Relaxed structures: LaGaSbBi

The amount of Te in LaGaSbBi was varied, by putting it in place of one Sb atom in cells of 40 and 16 atoms. In each cell the atoms and the lattice relaxed.

LaGaSbBi (C2221), relaxed in vdW-DF2 (VASP):
{"group": "C222_1", "cell": {"a": 4.65, "b": 24.198, "c": 4.653}, "sites": [["Bi", "4b", 0, 0.2497, 0.25], ["Ga", "4a", 0.1613, 0, 0.5], ["La", "4b", 0, 0.1342, 0.75], ["Sb", "4b", 0, 0.4091, 0.75]]}

LaGaSbBi (C2221), relaxed in r2SCAN+SOC (our DFT code):
{"group": "C222_1", "cell": {"a": 4.482, "b": 23.14, "c": 4.485}, "sites": [["Bi", "4b", 0, 0.2497, 0.25], ["Ga", "4a", 0.1484, 0, 0.5], ["La", "4b", 0, 0.1341, 0.75], ["Sb", "4b", 0, 0.413, 0.75]]}

LaGaSbBi (C2221), relaxed in HSE06 (our DFT code):
{"group": "C222_1", "cell": {"a": 4.422, "b": 23.282, "c": 4.46}, "sites": [["Bi", "4b", 0, 0.2496, 0.25], ["Ga", "4a", 0.1527, 0, 0.5], ["La", "4b", 0, 0.1337, 0.75], ["Sb", "4b", 0, 0.413, 0.75]]}

LaGaSbBi (C2221), relaxed in optB88-vdW (CP2K):
{"group": "C222_1", "cell": {"a": 4.515, "b": 23.448, "c": 4.553}, "sites": [["Bi", "4b", 0, 0.2495, 0.25], ["Ga", "4a", 0.1537, 0, 0.5], ["La", "4b", 0, 0.1337, 0.75], ["Sb", "4b", 0, 0.4106, 0.75]]}

Te substituting for Sb in LaGaSbBi (C2221), 10% Te, relaxed in r2SCAN (our DFT code):
40
Lattice="-8.9744 0 -4.4931 4.4805 0 -8.9729 2.2402 -11.5828 -4.4865" pbc="T T T"
Ga -1.775 -11.484 -15.802
La -2.247 -8.445 -14.575
Ga 1.758 -11.484 -13.369
La -4.502 -3.137 -12.354
Sb -4.49 -9.55 -12.349
Sb -0.003 -9.56 -12.344
Sb 4.478 -9.583 -12.339
Bi -2.251 -5.811 -12.339
Bi 2.233 -5.814 -12.34
La -0.014 -3.124 -12.347
Ga -1.542 -11.579 -11.205
La -2.249 -8.459 -10.099
La 2.227 -8.463 -10.099
Bi -4.492 -5.771 -10.101
Bi -0.006 -5.771 -10.097
Bi 4.478 -5.773 -10.095
Sb 2.214 -2.067 -10.107
Te -2.249 -2.009 -10.099
Ga 3.736 -0.017 -9.111
Ga -2.956 -11.579 -8.992
Ga -5.184 -0.006 -8.944
Sb -4.495 -9.56 -7.853
Bi -6.731 -5.814 -7.858
Bi -2.247 -5.811 -7.858
Bi 2.238 -5.819 -7.852
La -4.484 -3.124 -7.85
Sb -0.008 -9.55 -7.849
La 0.004 -3.137 -7.844
Ga 0.74 -0.017 -6.594
La 2.25 -8.463 -5.606
La -2.251 -8.445 -5.623
Bi -4.489 -5.76 -5.612
Bi -0.002 -5.773 -5.609
Sb 2.262 -2.067 -5.598
Sb -6.733 -2.038 -5.609
Sb -2.245 -2.038 -5.616
Ga -0.731 -0.014 -4.45
La -0.002 -3.138 -3.366
Ga -3.794 -0.006 -2.281
Ga 0.727 -0.014 -2.282

Te substituting for Sb in LaGaSbBi (C2221), 10% Te, relaxed in PBEsol (our DFT code):
40
Lattice="-8.8689 0 -4.4593 4.4287 0 -8.9074 2.2144 -11.33 -4.4537" pbc="T T T"
Ga -1.752 -11.24 -15.699
La -2.219 -8.262 -14.473
Ga 1.737 -11.24 -13.257
Sb -4.436 -9.271 -12.26
Sb -0.005 -9.291 -12.256
La -4.443 -3.068 -12.263
La -0.023 -3.056 -12.25
Sb 4.427 -9.311 -12.249
Bi -2.225 -5.691 -12.249
Bi 2.206 -5.687 -12.249
Ga -1.505 -11.327 -11.118
La -2.222 -8.274 -10.025
La 2.2 -8.277 -10.026
Bi -4.438 -5.643 -10.027
Bi -0.006 -5.643 -10.022
Bi 4.427 -5.645 -10.022
Sb 2.184 -2.097 -10.034
Te -2.222 -1.996 -10.025
Ga 3.665 -0.016 -9.07
Ga -2.939 -11.327 -8.931
Ga -5.134 -0.003 -8.877
Sb -4.438 -9.291 -7.793
Sb -0.008 -9.271 -7.789
Bi -6.65 -5.687 -7.8
Bi -2.219 -5.691 -7.8
Bi 2.213 -5.694 -7.795
La -4.42 -3.056 -7.799
La -0.001 -3.068 -7.786
Ga 0.761 -0.016 -6.52
La -2.225 -8.262 -5.576
La 2.225 -8.277 -5.563
Bi -4.436 -5.631 -5.571
Bi -0.002 -5.645 -5.567
Sb -6.651 -2.062 -5.573
Sb -2.222 -2.062 -5.568
Sb 2.241 -2.097 -5.556
Ga -0.756 -0.013 -4.408
La -0.002 -3.07 -3.341
Ga -3.738 -0.003 -2.264
Ga 0.753 -0.013 -2.274

Te substituting for Sb in LaGaSbBi (C2221), 10% Te, relaxed in vdW-DF2 (VASP):
40
Lattice="-9.3498 0 -4.6841 4.666 0 -9.3506 2.333 -12.0114 -4.6753" pbc="T T T"
Ga -1.844 -11.902 -16.607
La -2.332 -8.752 -15.198
Ga 6.108 -11.991 -14.314
Ga -3.035 -12.003 -14.033
Ga 1.821 -11.902 -13.793
Sb -4.681 -9.798 -12.869
Sb -0.011 -9.791 -12.855
Sb 4.663 -9.81 -12.858
Bi -2.346 -6.039 -12.86
Bi 2.323 -6.033 -12.861
La -4.681 -3.277 -12.861
La -0.014 -3.246 -12.866
Ga -1.544 -12.005 -11.667
Ga 3.219 -11.991 -11.403
La -2.345 -8.764 -10.525
La 2.311 -8.753 -10.519
Bi -4.681 -5.984 -10.527
Bi -0.008 -5.984 -10.523
Bi 4.667 -5.993 -10.519
Sb 2.31 -2.26 -10.528
Te -2.345 -2.225 -10.525
Ga -3.145 -12.005 -9.383
Sb -4.678 -9.791 -8.195
Sb -0.008 -9.798 -8.181
Bi -7.012 -6.033 -8.189
Bi -2.344 -6.039 -8.191
Bi 2.33 -6.035 -8.183
La -0.008 -3.277 -8.189
La -4.675 -3.246 -8.184
Ga -1.654 -12.003 -7.017
La -2.357 -8.752 -5.853
Sb -2.339 -2.232 -5.855
La 2.35 -8.753 -5.847
Bi -4.678 -5.964 -5.85
Bi -0.006 -5.993 -5.848
Sb 2.351 -2.26 -5.838
Sb -7.016 -2.232 -5.844
Ga -0.867 -0.03 -4.593
La -0.003 -3.286 -3.508
Ga 0.862 -0.03 -2.423

Te substituting for Sb in LaGaSbBi (C2221), 10% Te, relaxed in r2SCAN+SOC (our DFT code):
40
Lattice="-8.9991 0 -4.4739 4.5289 0 -9.0067 2.2644 -11.4944 -4.5033" pbc="T T T"
Ga -1.745 -11.398 -15.827
La -2.209 -8.38 -14.596
Ga 1.821 -11.398 -13.407
Sb -4.471 -9.465 -12.361
Sb 0.039 -9.476 -12.369
Sb 4.538 -9.498 -12.38
Bi -2.225 -5.753 -12.355
Bi 2.286 -5.758 -12.383
La -4.481 -3.114 -12.367
La 0.026 -3.105 -12.373
Ga -1.523 -11.491 -11.222
La -2.226 -8.395 -10.113
La 2.27 -8.394 -10.129
Bi -4.478 -5.738 -10.113
Bi 0.025 -5.738 -10.114
Bi 4.528 -5.739 -10.136
Sb 2.255 -2.065 -10.135
Te -2.226 -2.011 -10.113
Ga 3.791 -0.016 -9.146
Ga -2.93 -11.491 -9.005
Ga -5.171 -0.005 -8.948
Sb -4.491 -9.476 -7.857
Sb 0.018 -9.465 -7.866
Bi -2.227 -5.753 -7.871
Bi 2.273 -5.757 -7.876
La -4.479 -3.105 -7.854
La 0.028 -3.114 -7.86
Bi -6.739 -5.758 -7.843
Ga 0.755 -0.016 -6.607
La -2.244 -8.38 -5.631
La 2.276 -8.394 -5.624
Bi -4.491 -5.723 -5.61
Bi 0.018 -5.739 -5.617
Sb 2.291 -2.065 -5.618
Sb -6.744 -2.037 -5.6
Sb -2.237 -2.037 -5.62
Ga -0.712 -0.012 -4.46
La 0.009 -3.114 -3.373
Ga -3.81 -0.005 -2.272
Ga 0.73 -0.012 -2.286

Te substituting for Sb in LaGaSbBi (C2221), 10% Te, relaxed in HSE06 (our DFT code):
40
Lattice="-8.8983 0 -4.4764 4.4373 0 -8.9291 2.2186 -11.603 -4.4646" pbc="T T T"
Ga -1.772 -11.514 -15.724
La -2.232 -8.474 -14.51
Ga 1.741 -11.514 -13.311
Sb -4.456 -9.574 -12.294
Sb -0.008 -9.585 -12.287
Sb 4.434 -9.607 -12.279
Bi -2.241 -5.806 -12.284
Bi 2.207 -5.806 -12.283
La -4.469 -3.131 -12.301
La -0.023 -3.116 -12.289
Ga -1.53 -11.598 -11.151
La -2.234 -8.484 -10.053
La 2.203 -8.489 -10.051
Bi -4.459 -5.793 -10.055
Bi -0.009 -5.793 -10.051
Sb 2.189 -2.064 -10.058
Te -2.234 -1.997 -10.053
Bi 4.435 -5.799 -10.046
Ga 3.697 -0.013 -9.069
Ga -2.938 -11.598 -8.955
Ga -5.138 -0.007 -8.899
Sb -4.46 -9.585 -7.819
Sb -0.012 -9.574 -7.812
Bi -6.675 -5.806 -7.823
Bi -2.227 -5.806 -7.822
Bi 2.215 -5.812 -7.815
La -4.446 -3.116 -7.817
La 0.001 -3.131 -7.805
Ga 0.733 -0.013 -6.561
La -2.236 -8.474 -5.596
La 2.227 -8.489 -5.578
Bi -4.453 -5.783 -5.588
Bi -0.005 -5.799 -5.584
Sb 2.241 -2.064 -5.572
Sb -6.676 -2.038 -5.588
Sb -2.229 -2.038 -5.589
Ga -0.732 -0.015 -4.427
La -0.004 -3.132 -3.35
Ga -3.767 -0.007 -2.278
Ga 0.724 -0.015 -2.273

Te substituting for Sb in LaGaSbBi (C2221), 25% Te, relaxed in r2SCAN (our DFT code):
16
Lattice="-4.4692 0.0012 4.5096 -4.4723 0.0021 -4.5128 2.2397 -11.6049 0.0022" pbc="T T T"
Bi -2.245 -5.811 -3.367
La -4.474 -3.165 -3.4
Ga -1.719 -11.565 -2.127
La -2.242 -8.461 -1.118
Bi -4.455 -5.797 -1.149
Bi -0.035 -5.794 -1.146
Sb -6.708 -2.037 -1.139
Te -2.243 -2.024 -1.149
Ga 1.848 -11.493 0.019
Ga -5.217 -0.022 0.113
Sb -4.534 -9.623 1.092
Sb 0.035 -9.614 1.133
Bi -2.246 -5.794 1.075
La -4.477 -3.159 1.11
Ga -3.715 -0.019 2.204
La -2.248 -8.439 3.335

Te substituting for Sb in LaGaSbBi (C2221), 25% Te, relaxed in PBEsol (our DFT code):
16
Lattice="-4.3762 0.0022 4.5026 -4.3779 0.0022 -4.5044 2.1942 -11.3954 0.0008" pbc="T T T"
Bi -2.188 -5.72 -3.376
La -4.372 -3.098 -3.382
Ga -1.737 -11.343 -2.166
La -2.188 -8.309 -1.097
Bi -4.375 -5.681 -1.135
Sb -6.563 -2.053 -1.131
Te -2.187 -2.016 -1.131
Ga 1.775 -11.324 -0.041
Ga -5.127 -0.017 0.103
Sb -4.434 -9.391 1.104
Sb 0.054 -9.394 1.135
Bi -2.191 -5.698 1.111
La -4.377 -3.088 1.12
Ga -3.624 -0.019 2.173
La -2.192 -8.303 3.335
Bi -4.376 -5.677 3.372

Te substituting for Sb in LaGaSbBi (C2221), 25% Te, relaxed in r2SCAN+SOC (our DFT code):
16
Lattice="-4.4706 0.0022 4.5279 -4.4749 0.0023 -4.5323 2.2422 -11.5532 0.0015" pbc="T T T"
Bi -2.251 -5.789 -3.398
La -4.479 -3.151 -3.425
Ga -1.711 -11.529 -2.098
Bi -4.47 -5.768 -1.166
Bi -0.034 -5.766 -1.162
Sb -6.709 -2.035 -1.151
Te -2.25 -2.034 -1.168
La -2.248 -8.417 -1.132
Ga 1.9 -11.418 0.056
Ga -5.217 -0.02 0.137
Sb -4.546 -9.573 1.086
Sb 0.031 -9.561 1.131
Bi -2.251 -5.77 1.073
La -4.481 -3.149 1.104
Ga -3.714 -0.017 2.229
La -2.253 -8.397 3.336

Te substituting for Sb in LaGaSbBi (C2221), 25% Te, relaxed in HSE06 (our DFT code):
16
Lattice="-4.4173 -0.0025 4.5255 -4.4192 -0.0022 -4.5274 2.2031 -11.5511 0.0012" pbc="T T T"
Bi -2.213 -5.799 -3.379
La -4.417 -3.163 -3.399
Ga -1.742 -11.497 -2.182
La -2.22 -8.414 -1.108
Bi -4.419 -5.764 -1.137
Bi -0.017 -5.758 -1.138
Sb -6.629 -2.063 -1.135
Te -2.209 -2.025 -1.137
Ga 1.768 -11.471 -0.036
Ga -5.174 -0.023 0.091
Sb -4.479 -9.555 1.108
Sb 0.034 -9.546 1.145
Bi -2.213 -5.782 1.105
La -4.421 -3.151 1.127
Ga -3.66 -0.024 2.186
La -2.222 -8.406 3.359
